Relaxed crystal structures

Sc2SnC (P63/mmc), relaxed in r2SCAN:
{"group": "P6_3/mmc", "cell": {"a": 3.378, "c": 14.764}, "sites": [["Sc", "4f", "1/3", "2/3", 0.5819], ["Sn", "2c", "1/3", "2/3", 0.25], ["C", "2a", 0, 0, 0]]}

Y2TlC (P63/mmc), relaxed in r2SCAN:
{"group": "P6_3/mmc", "cell": {"a": 3.624, "c": 16.178}, "sites": [["Y", "4f", "1/3", "2/3", 0.5835], ["Tl", "2c", "1/3", "2/3", 0.25], ["C", "2a", 0, 0, 0]]}

Sc2TlC (R-3m), relaxed in r2SCAN:
{"group": "R-3m", "cell": {"a": 3.366, "c": 22.783}, "sites": [["Sc", "6c", 0, 0, 0.2799], ["Tl", "3b", 0, 0, 0.5], ["C", "3a", 0, 0, 0]]}

Sc2TlC (P-3m1), relaxed in r2SCAN:
{"group": "P-3m1", "cell": {"a": 3.356, "c": 7.617}, "sites": [["Sc", "2d", "1/3", "2/3", 0.1597], ["Tl", "1b", 0, 0, 0.5], ["C", "1a", 0, 0, 0]]}
